Relaxed structures from a DFT study of Mn substituting for Ru at the Σ3 (111)[1-10] symmetric tilt grain boundary in CsCl-type RuAl

They can include metastable forms and reference structures, such as a clean host or a free molecule. Learned potentials proposed many of the starting structures, and made any amorphous part.

A periodic cell (Al56MnRu55, net moment 2.9 μB), relaxed in r2SCAN with the first 20 atoms held:
112
Lattice="8.4373 0 0 4.2186 7.3069 0 0 0 24.9677" pbc="T T T"
Al 4.219 1.218 0
Al 8.437 1.218 0
Al 6.328 4.871 0
Al 10.547 4.871 0
Ru 2.109 0 1.16
Ru 6.328 0 1.16
Ru 4.219 3.653 1.16
Ru 8.437 3.653 1.16
Al 2.109 2.436 1.958
Al 6.328 2.436 1.958
Al 4.219 6.089 1.958
Al 8.437 6.089 1.958
Al 2.109 2.436 23.01
Al 6.328 2.436 23.01
Al 4.219 6.089 23.01
Al 8.437 6.089 23.01
Ru 2.109 0 23.808
Ru 6.328 0 23.808
Ru 4.219 3.653 23.808
Ru 8.437 3.653 23.808
Ru 4.219 1.218 2.614
Ru 8.436 1.217 2.614
Ru 6.328 4.869 2.614
Ru 10.546 4.87 2.612
Al 6.328 7.305 3.744
Al 4.218 3.652 3.756
Al 8.438 3.652 3.756
Al 10.546 7.305 3.756
Ru 2.109 2.434 4.491
Ru 6.328 2.435 4.489
Ru 4.219 6.088 4.49
Ru 8.437 6.088 4.49
Al 4.223 1.22 5.363
Al 8.432 1.22 5.363
Al 6.328 4.866 5.363
Al 10.546 4.871 5.369
Ru 2.109 0.001 6.227
Ru 4.211 3.658 6.249
Ru 8.444 3.658 6.249
Ru 10.547 7.299 6.249
Al 2.109 2.435 7.126
Al 6.328 2.437 7.106
Al 4.221 6.092 7.125
Al 8.435 6.092 7.126
Ru 4.215 1.218 7.992
Ru 8.44 1.218 7.992
Ru 6.328 4.877 7.992
Ru 10.546 4.874 8.03
Al 2.109 0.002 8.693
Al 6.327 0.006 8.746
Al 4.221 3.654 8.745
Al 8.434 3.655 8.746
Ru 6.328 2.438 9.793
Ru 2.109 2.359 9.931
Ru 4.287 6.13 9.931
Ru 8.368 6.13 9.931
Al 4.291 1.26 10.506
Al 8.365 1.261 10.506
Al 6.328 4.79 10.507
Al 10.546 4.873 10.552
Mn 2.109 0.002 11.235
Ru 4.203 3.663 11.351
Ru 8.453 3.664 11.352
Ru 10.547 7.29 11.351
Al 6.327 2.438 12.423
Al 2.108 2.43 12.529
Al 4.226 6.097 12.53
Al 8.43 6.097 12.53
Ru 2.108 0.001 13.56
Ru 6.327 0.02 13.667
Ru 4.234 3.644 13.666
Ru 8.419 3.645 13.667
Al 4.185 1.2 14.432
Al 8.469 1.2 14.432
Al 6.326 4.91 14.433
Al 10.546 4.872 14.453
Ru 6.327 2.437 15.056
Ru 2.109 2.462 15.122
Ru 4.196 6.078 15.122
Ru 8.458 6.078 15.122
Al 2.108 0.002 16.173
Al 6.327 0.003 16.248
Al 4.219 3.655 16.248
Al 8.436 3.655 16.248
Ru 4.215 1.218 16.968
Ru 8.44 1.218 16.968
Ru 6.328 4.877 16.968
Ru 10.546 4.873 16.996
Al 2.109 2.434 17.847
Al 6.327 2.437 17.837
Al 4.221 6.092 17.847
Al 8.434 6.092 17.847
Ru 2.109 0.001 18.707
Ru 6.327 0.002 18.73
Ru 4.22 3.653 18.73
Ru 8.434 3.653 18.731
Al 4.216 1.216 19.603
Al 8.44 1.216 19.603
Al 6.327 4.874 19.603
Al 10.546 4.871 19.614
Ru 2.109 2.434 20.477
Ru 6.328 2.434 20.475
Ru 4.219 6.088 20.477
Ru 8.436 6.088 20.477
Al 6.327 0 21.219
Al 4.219 3.651 21.219
Al 8.436 3.651 21.219
Al 6.327 7.305 21.208
Ru 4.218 1.217 22.352
Ru 8.437 1.217 22.352
Ru 6.328 4.871 22.352
Ru 10.547 4.87 22.352

A periodic cell (Al56MnRu55, net moment 3.4 μB), relaxed in r2SCAN with the first 20 atoms held:
112
Lattice="8.4373 0 0 4.2186 7.3069 0 0 0 24.9677" pbc="T T T"
Al 4.219 1.218 0
Al 8.437 1.218 0
Al 6.328 4.871 0
Al 10.547 4.871 0
Ru 2.109 0 1.16
Ru 6.328 0 1.16
Ru 4.219 3.653 1.16
Ru 8.437 3.653 1.16
Al 2.109 2.436 1.958
Al 6.328 2.436 1.958
Al 4.219 6.089 1.958
Al 8.437 6.089 1.958
Al 2.109 2.436 23.01
Al 6.328 2.436 23.01
Al 4.219 6.089 23.01
Al 8.437 6.089 23.01
Ru 2.109 0 23.808
Ru 6.328 0 23.808
Ru 4.219 3.653 23.808
Ru 8.437 3.653 23.808
Ru 4.22 1.216 2.609
Ru 8.435 1.216 2.609
Ru 6.328 4.87 2.614
Ru 10.546 4.873 2.609
Al 4.222 3.654 3.751
Al 8.434 3.654 3.751
Al 6.328 7.301 3.751
Al 10.547 7.305 3.758
Ru 2.11 2.434 4.467
Ru 6.328 2.427 4.493
Ru 4.213 6.092 4.493
Ru 8.443 6.091 4.493
Al 6.328 4.871 5.34
Al 4.218 1.218 5.373
Al 8.438 1.218 5.373
Al 10.547 4.87 5.373
Ru 4.222 3.655 6.238
Ru 8.434 3.655 6.238
Ru 6.328 7.304 6.239
Ru 6.328 0 6.258
Al 2.109 2.437 7.014
Al 6.328 2.417 7.125
Al 4.202 6.1 7.124
Al 8.454 6.1 7.124
Ru 4.171 1.246 8.048
Ru 8.485 1.247 8.048
Ru 10.546 4.819 8.047
Ru 6.328 4.873 7.95
Al 4.288 3.695 8.723
Al 8.368 3.696 8.722
Al 6.328 7.228 8.722
Al 6.328 0.002 8.771
Mn 2.109 2.436 9.765
Ru 6.329 2.449 9.836
Ru 4.229 6.083 9.835
Ru 8.427 6.084 9.836
Al 6.328 4.872 10.52
Al 4.271 1.189 10.586
Al 8.386 1.187 10.586
Al 10.546 4.93 10.584
Ru 2.11 0.072 11.298
Ru 4.158 3.619 11.297
Ru 8.499 3.617 11.297
Ru 6.328 0 11.394
Al 2.11 2.439 12.526
Al 6.328 2.447 12.456
Al 4.226 6.089 12.455
Al 8.429 6.088 12.455
Ru 4.231 3.662 13.64
Ru 8.424 3.662 13.639
Ru 6.327 7.295 13.64
Ru 6.327 0 13.709
Al 4.196 1.233 14.447
Al 8.459 1.233 14.446
Al 10.546 4.846 14.446
Al 6.327 4.873 14.441
Ru 2.108 2.437 15.141
Ru 6.327 2.421 15.092
Ru 4.203 6.1 15.091
Ru 8.451 6.1 15.091
Al 2.109 0.001 16.229
Al 4.218 3.656 16.228
Al 8.436 3.657 16.228
Al 6.328 0.003 16.269
Ru 4.218 1.22 16.983
Ru 8.438 1.22 16.983
Ru 6.327 4.873 16.967
Ru 10.546 4.874 16.982
Al 6.328 2.439 17.846
Al 4.22 6.09 17.846
Al 8.435 6.09 17.846
Al 2.109 2.438 17.854
Ru 2.109 0 18.725
Ru 6.327 0 18.738
Ru 4.22 3.655 18.724
Ru 8.436 3.655 18.725
Al 4.217 1.218 19.611
Al 8.438 1.218 19.611
Al 6.328 4.871 19.604
Al 10.546 4.869 19.61
Ru 2.109 2.435 20.48
Ru 6.328 2.435 20.478
Ru 4.219 6.088 20.479
Ru 8.437 6.088 20.479
Al 4.219 3.652 21.216
Al 8.437 3.652 21.216
Al 6.328 7.305 21.216
Al 10.546 7.306 21.222
Ru 4.218 1.217 22.353
Ru 8.437 1.217 22.353
Ru 6.328 4.871 22.353
Ru 10.547 4.871 22.353

A slab (Al56MnRu55, net moment 10.7 μB), relaxed in r2SCAN with the first 20 atoms held:
112
Lattice="8.4373 0 0 4.2186 7.3069 0 0 0 36.33" pbc="T T F"
Al 2.105 2.441 15.773
Al 6.323 2.441 15.773
Al 4.214 6.095 15.773
Al 8.433 6.095 15.773
Ru 2.105 0.006 16.574
Ru 6.323 0.006 16.574
Ru 4.214 3.659 16.574
Ru 8.433 3.659 16.574
Al 4.214 1.224 17.731
Al 8.433 1.224 17.731
Al 6.323 4.877 17.731
Al 10.542 4.877 17.731
Ru 2.105 0.006 18.892
Ru 6.323 0.006 18.892
Ru 4.214 3.659 18.892
Ru 8.433 3.659 18.892
Al 2.105 2.441 19.678
Al 6.323 2.441 19.678
Al 4.214 6.095 19.678
Al 8.433 6.095 19.678
Mn 2.105 0.005 6.359
Ru 8.557 3.549 6.473
Ru 4.244 3.82 6.474
Ru 10.387 7.26 6.473
Al 8.294 1.147 7.25
Al 4.218 1.382 7.25
Al 6.459 4.794 7.249
Al 10.541 4.878 7.247
Ru 2.026 2.424 7.873
Ru 4.27 6.036 7.872
Ru 8.456 6.174 7.873
Ru 6.324 2.441 8.001
Al 2.104 0.008 8.998
Al 6.348 0.016 8.968
Al 4.21 3.634 8.968
Al 8.412 3.677 8.967
Ru 4.2 1.216 9.762
Ru 8.447 1.218 9.762
Ru 6.322 4.894 9.761
Ru 10.542 4.878 9.776
Al 2.104 2.439 10.614
Al 6.323 2.442 10.625
Al 4.216 6.097 10.613
Al 8.43 6.098 10.613
Ru 2.104 0.006 11.499
Ru 6.326 0 11.481
Ru 4.207 3.661 11.481
Ru 8.437 3.665 11.48
Al 4.218 1.226 12.381
Al 8.429 1.227 12.381
Al 6.323 4.874 12.381
Al 10.542 4.878 12.391
Ru 2.104 2.44 13.242
Ru 6.323 2.442 13.238
Ru 4.216 6.096 13.242
Ru 8.431 6.097 13.242
Al 2.105 0.006 13.988
Al 6.324 0.006 13.978
Al 4.213 3.659 13.977
Al 8.433 3.66 13.977
Ru 4.215 1.225 15.11
Ru 8.432 1.226 15.11
Ru 6.323 4.876 15.111
Ru 10.542 4.878 15.113
Ru 4.214 1.224 20.355
Ru 8.433 1.224 20.355
Ru 6.324 4.877 20.354
Ru 10.542 4.877 20.355
Al 2.105 0.005 21.483
Al 6.323 0.005 21.484
Al 4.214 3.659 21.484
Al 8.433 3.659 21.484
Ru 2.105 2.441 22.214
Ru 6.323 2.441 22.214
Ru 4.214 6.095 22.214
Ru 8.433 6.095 22.214
Al 4.214 1.224 23.081
Al 8.433 1.224 23.08
Al 6.323 4.877 23.08
Al 10.542 4.877 23.08
Ru 2.105 0.006 23.98
Ru 6.323 0.006 23.981
Ru 4.214 3.659 23.981
Ru 8.433 3.659 23.981
Al 2.105 2.441 24.809
Al 6.323 2.441 24.809
Al 4.214 6.094 24.809
Al 8.433 6.094 24.809
Ru 4.214 1.222 25.696
Ru 8.433 1.222 25.696
Ru 6.323 4.876 25.696
Ru 10.542 4.876 25.696
Al 2.105 0.004 26.571
Al 6.323 0.004 26.571
Al 4.214 3.658 26.571
Al 8.433 3.658 26.571
Ru 2.105 2.439 27.387
Ru 6.323 2.439 27.387
Ru 4.214 6.093 27.387
Ru 8.433 6.093 27.387
Al 4.214 1.222 28.251
Al 8.433 1.222 28.251
Al 6.323 4.875 28.251
Al 10.542 4.876 28.25
Ru 2.105 0.004 29.178
Ru 6.323 0.004 29.178
Ru 4.214 3.658 29.178
Ru 8.433 3.658 29.178
Al 2.105 2.438 29.837
Al 6.323 2.438 29.837
Al 4.214 6.092 29.837
Al 8.432 6.092 29.837

A slab (Al56MnRu55, net moment 10.7 μB), relaxed in r2SCAN with the first 20 atoms held:
112
Lattice="8.4373 0 0 4.2186 7.3069 0 0 0 36.33" pbc="T T F"
Al 2.105 2.441 15.773
Al 6.323 2.441 15.773
Al 4.214 6.095 15.773
Al 8.433 6.095 15.773
Ru 2.105 0.006 16.574
Ru 6.323 0.006 16.574
Ru 4.214 3.659 16.574
Ru 8.433 3.659 16.574
Al 4.214 1.224 17.731
Al 8.433 1.224 17.731
Al 6.323 4.877 17.731
Al 10.542 4.877 17.731
Ru 2.105 0.006 18.892
Ru 6.323 0.006 18.892
Ru 4.214 3.659 18.892
Ru 8.433 3.659 18.892
Al 2.105 2.441 19.678
Al 6.323 2.441 19.678
Al 4.214 6.095 19.678
Al 8.433 6.095 19.678
Mn 2.109 0.007 6.358
Ru 4.089 3.547 6.473
Ru 8.404 3.822 6.475
Ru 10.701 7.259 6.472
Al 8.432 1.382 7.25
Al 6.188 4.793 7.249
Al 10.543 4.878 7.25
Al 4.357 1.146 7.251
Ru 2.186 2.424 7.874
Ru 8.377 6.036 7.874
Ru 4.192 6.175 7.872
Ru 6.326 2.442 8.001
Al 2.106 0.008 8.998
Al 6.298 0.017 8.968
Al 8.438 3.634 8.968
Al 4.236 3.678 8.966
Ru 4.2 1.219 9.763
Ru 8.446 1.216 9.762
Ru 6.325 4.894 9.761
Ru 10.543 4.878 9.777
Al 2.105 2.439 10.614
Al 6.323 2.443 10.625
Al 4.217 6.098 10.613
Al 8.43 6.098 10.613
Ru 2.105 0.006 11.499
Ru 6.321 0 11.481
Ru 4.21 3.666 11.48
Ru 8.44 3.661 11.481
Al 4.218 1.227 12.381
Al 8.429 1.226 12.381
Al 6.324 4.874 12.381
Al 10.542 4.878 12.392
Ru 2.106 2.44 13.242
Ru 6.324 2.442 13.238
Ru 4.216 6.098 13.242
Ru 8.431 6.096 13.242
Al 2.105 0.006 13.988
Al 6.323 0.006 13.977
Al 4.214 3.661 13.977
Al 8.434 3.659 13.977
Ru 4.215 1.225 15.11
Ru 8.431 1.225 15.11
Ru 6.324 4.876 15.111
Ru 10.542 4.878 15.113
Ru 4.214 1.224 20.355
Ru 8.433 1.224 20.355
Ru 6.324 4.877 20.354
Ru 10.542 4.877 20.355
Al 2.105 0.005 21.483
Al 6.323 0.005 21.484
Al 4.214 3.659 21.484
Al 8.433 3.659 21.484
Ru 2.105 2.441 22.214
Ru 6.323 2.441 22.214
Ru 4.214 6.095 22.214
Ru 8.433 6.095 22.214
Al 4.214 1.223 23.081
Al 8.433 1.223 23.08
Al 6.323 4.877 23.08
Al 10.542 4.877 23.08
Ru 2.105 0.006 23.98
Ru 6.323 0.006 23.98
Ru 4.214 3.659 23.981
Ru 8.433 3.659 23.981
Al 2.105 2.441 24.809
Al 6.323 2.441 24.809
Al 4.214 6.094 24.809
Al 8.432 6.094 24.809
Ru 4.214 1.222 25.696
Ru 8.433 1.222 25.696
Ru 6.323 4.875 25.696
Ru 10.542 4.876 25.696
Al 2.105 0.004 26.571
Al 6.323 0.004 26.571
Al 4.214 3.658 26.571
Al 8.433 3.658 26.571
Ru 2.105 2.439 27.387
Ru 6.323 2.439 27.387
Ru 4.214 6.093 27.387
Ru 8.432 6.093 27.387
Al 4.214 1.222 28.251
Al 8.433 1.222 28.251
Al 6.323 4.875 28.251
Al 10.542 4.875 28.25
Ru 2.105 0.004 29.178
Ru 6.323 0.004 29.178
Ru 4.214 3.658 29.178
Ru 8.433 3.658 29.178
Al 2.105 2.438 29.837
Al 6.323 2.438 29.837
Al 4.214 6.091 29.837
Al 8.432 6.092 29.837

A slab (Al56MnRu55, net moment 11.1 μB), relaxed in r2SCAN with the first 20 atoms held:
112
Lattice="8.4373 0 0 4.2186 7.3069 0 0 0 36.33" pbc="T T F"
Al 2.105 2.441 15.773
Al 6.323 2.441 15.773
Al 4.214 6.095 15.773
Al 8.433 6.095 15.773
Ru 2.105 0.006 16.574
Ru 6.323 0.006 16.574
Ru 4.214 3.659 16.574
Ru 8.433 3.659 16.574
Al 4.214 1.224 17.731
Al 8.433 1.224 17.731
Al 6.323 4.877 17.731
Al 10.542 4.877 17.731
Ru 2.105 0.006 18.892
Ru 6.323 0.006 18.892
Ru 4.214 3.659 18.892
Ru 8.433 3.659 18.892
Al 2.105 2.441 19.678
Al 6.323 2.441 19.678
Al 4.214 6.095 19.678
Al 8.433 6.095 19.678
Ru 6.372 0.014 6.419
Ru 2.226 0.034 6.519
Ru 4.061 3.576 6.474
Ru 8.422 3.627 6.558
Al 8.463 1.143 7.191
Al 4.349 1.221 7.196
Al 6.176 4.852 7.16
Al 10.53 4.956 7.204
Mn 2.139 2.446 7.878
Ru 6.414 2.463 7.916
Ru 8.349 6.074 7.877
Ru 4.192 6.101 7.984
Al 6.307 0.005 8.928
Al 4.276 3.682 8.944
Al 8.428 3.689 9.018
Al 6.29 7.274 8.988
Ru 4.189 1.238 9.736
Ru 8.448 1.242 9.755
Ru 6.332 4.876 9.761
Ru 10.551 4.855 9.754
Al 6.321 2.439 10.611
Al 4.217 6.099 10.623
Al 8.438 6.1 10.604
Al 2.101 2.44 10.691
Ru 2.109 0.005 11.485
Ru 6.321 0.006 11.473
Ru 4.215 3.657 11.47
Ru 8.432 3.663 11.497
Al 4.215 1.227 12.378
Al 8.435 1.223 12.384
Al 6.319 4.877 12.383
Al 10.545 4.876 12.385
Ru 6.325 2.437 13.238
Ru 4.21 6.097 13.239
Ru 8.435 6.098 13.236
Ru 2.106 2.441 13.259
Al 2.105 0.001 13.98
Al 6.322 0.006 13.973
Al 4.219 3.661 13.972
Al 8.429 3.662 13.985
Ru 4.216 1.224 15.115
Ru 8.43 1.223 15.114
Ru 6.323 4.877 15.108
Ru 10.543 4.88 15.115
Ru 4.214 1.224 20.355
Ru 8.432 1.224 20.355
Ru 6.323 4.877 20.354
Ru 10.542 4.877 20.355
Al 2.105 0.005 21.484
Al 6.323 0.005 21.484
Al 4.214 3.658 21.484
Al 8.433 3.659 21.483
Ru 2.105 2.441 22.214
Ru 6.323 2.441 22.214
Ru 4.214 6.095 22.214
Ru 8.433 6.094 22.214
Al 4.214 1.223 23.081
Al 8.433 1.223 23.081
Al 6.323 4.877 23.08
Al 10.542 4.877 23.081
Ru 2.105 0.006 23.981
Ru 6.323 0.006 23.981
Ru 4.214 3.659 23.981
Ru 8.433 3.659 23.981
Al 2.105 2.441 24.809
Al 6.323 2.441 24.809
Al 4.214 6.094 24.809
Al 8.433 6.094 24.809
Ru 4.214 1.222 25.696
Ru 8.433 1.222 25.696
Ru 6.323 4.876 25.696
Ru 10.542 4.876 25.696
Al 2.105 0.004 26.571
Al 6.323 0.004 26.571
Al 4.214 3.658 26.571
Al 8.433 3.658 26.571
Ru 2.105 2.439 27.387
Ru 6.323 2.439 27.387
Ru 4.214 6.093 27.387
Ru 8.433 6.093 27.387
Al 4.214 1.222 28.251
Al 8.433 1.222 28.251
Al 6.323 4.875 28.251
Al 10.542 4.876 28.251
Ru 2.105 0.004 29.178
Ru 6.323 0.004 29.178
Ru 4.214 3.658 29.178
Ru 8.433 3.657 29.178
Al 2.105 2.438 29.837
Al 6.323 2.438 29.837
Al 4.214 6.091 29.837
Al 8.432 6.091 29.837

A slab (Al56MnRu55, net moment 11.7 μB), relaxed in r2SCAN with the first 20 atoms held:
112
Lattice="8.4373 0 0 4.2186 7.3069 0 0 0 36.33" pbc="T T F"
Al 2.105 2.441 15.773
Al 6.323 2.441 15.773
Al 4.214 6.095 15.773
Al 8.433 6.095 15.773
Ru 2.105 0.006 16.574
Ru 6.323 0.006 16.574
Ru 4.214 3.659 16.574
Ru 8.433 3.659 16.574
Al 4.214 1.224 17.731
Al 8.433 1.224 17.731
Al 6.323 4.877 17.731
Al 10.542 4.877 17.731
Ru 2.105 0.006 18.892
Ru 6.323 0.006 18.892
Ru 4.214 3.659 18.892
Ru 8.433 3.659 18.892
Al 2.105 2.441 19.678
Al 6.323 2.441 19.678
Al 4.214 6.095 19.678
Al 8.433 6.095 19.678
Ru 8.357 3.579 6.549
Ru 6.362 0.096 6.557
Ru 4.242 3.644 6.584
Al 4.096 1.135 7.228
Al 8.618 1.123 7.201
Al 10.484 4.897 7.159
Al 6.338 5.028 7.226
Ru 6.337 2.433 7.829
Ru 2.125 2.526 7.944
Ru 4.14 6.037 7.936
Ru 8.474 6.072 7.98
Al 2.104 0.006 8.87
Al 6.313 0.017 9.014
Al 4.238 3.646 9.032
Al 8.422 3.66 9.009
Ru 8.45 1.213 9.736
Ru 4.197 1.215 9.76
Ru 6.323 4.897 9.756
Ru 10.545 4.876 9.788
Al 2.102 2.44 10.625
Al 6.327 2.439 10.602
Al 4.214 6.098 10.623
Al 8.433 6.095 10.633
Ru 2.104 0.006 11.454
Ru 6.325 0.008 11.493
Ru 4.217 3.658 11.499
Ru 8.431 3.656 11.492
Al 4.209 1.22 12.381
Al 8.439 1.221 12.371
Al 6.325 4.883 12.381
Al 10.541 4.877 12.387
Ru 2.104 2.441 13.243
Ru 6.324 2.441 13.232
Ru 4.214 6.095 13.242
Ru 8.432 6.095 13.245
Al 2.104 0.006 13.965
Al 6.324 0.008 13.985
Al 4.216 3.658 13.987
Al 8.431 3.658 13.984
Ru 4.213 1.224 15.112
Ru 8.433 1.224 15.111
Ru 6.323 4.878 15.112
Ru 10.542 4.877 15.113
Ru 4.214 1.223 20.354
Ru 8.433 1.224 20.354
Ru 6.324 4.878 20.354
Ru 10.542 4.877 20.358
Al 2.105 0.005 21.482
Al 6.324 0.004 21.483
Al 4.213 3.659 21.483
Al 8.433 3.659 21.483
Ru 2.105 2.441 22.216
Ru 6.323 2.441 22.212
Ru 4.214 6.094 22.216
Ru 8.433 6.094 22.216
Al 4.216 1.224 23.074
Al 8.431 1.224 23.074
Al 6.323 4.875 23.073
Al 10.542 4.876 23.089
Ru 2.105 0.006 23.978
Ru 6.323 0.004 23.982
Ru 4.213 3.659 23.982
Ru 8.434 3.659 23.982
Al 2.105 2.446 24.819
Al 6.323 2.44 24.807
Al 4.209 6.091 24.82
Al 8.438 6.091 24.82
Ru 4.215 1.223 25.679
Ru 8.432 1.223 25.679
Ru 6.323 4.875 25.678
Ru 10.542 4.875 25.71
Al 2.105 0.004 26.538
Al 6.323 0.002 26.566
Al 4.213 3.659 26.567
Al 8.434 3.659 26.567
Ru 2.105 2.429 27.414
Ru 6.323 2.439 27.38
Ru 4.223 6.098 27.413
Ru 8.424 6.098 27.413
Al 4.224 1.228 28.238
Al 8.423 1.228 28.238
Al 6.324 4.864 28.235
Al 10.542 4.875 28.285
Ru 2.105 0.003 29.164
Ru 6.323 0.018 29.153
Ru 4.227 3.651 29.154
Ru 8.419 3.651 29.155
Al 2.105 2.445 29.891
Al 6.323 2.437 29.873
Al 4.208 6.09 29.891
Al 8.439 6.09 29.891
Mn 2.105 0.009 31.516
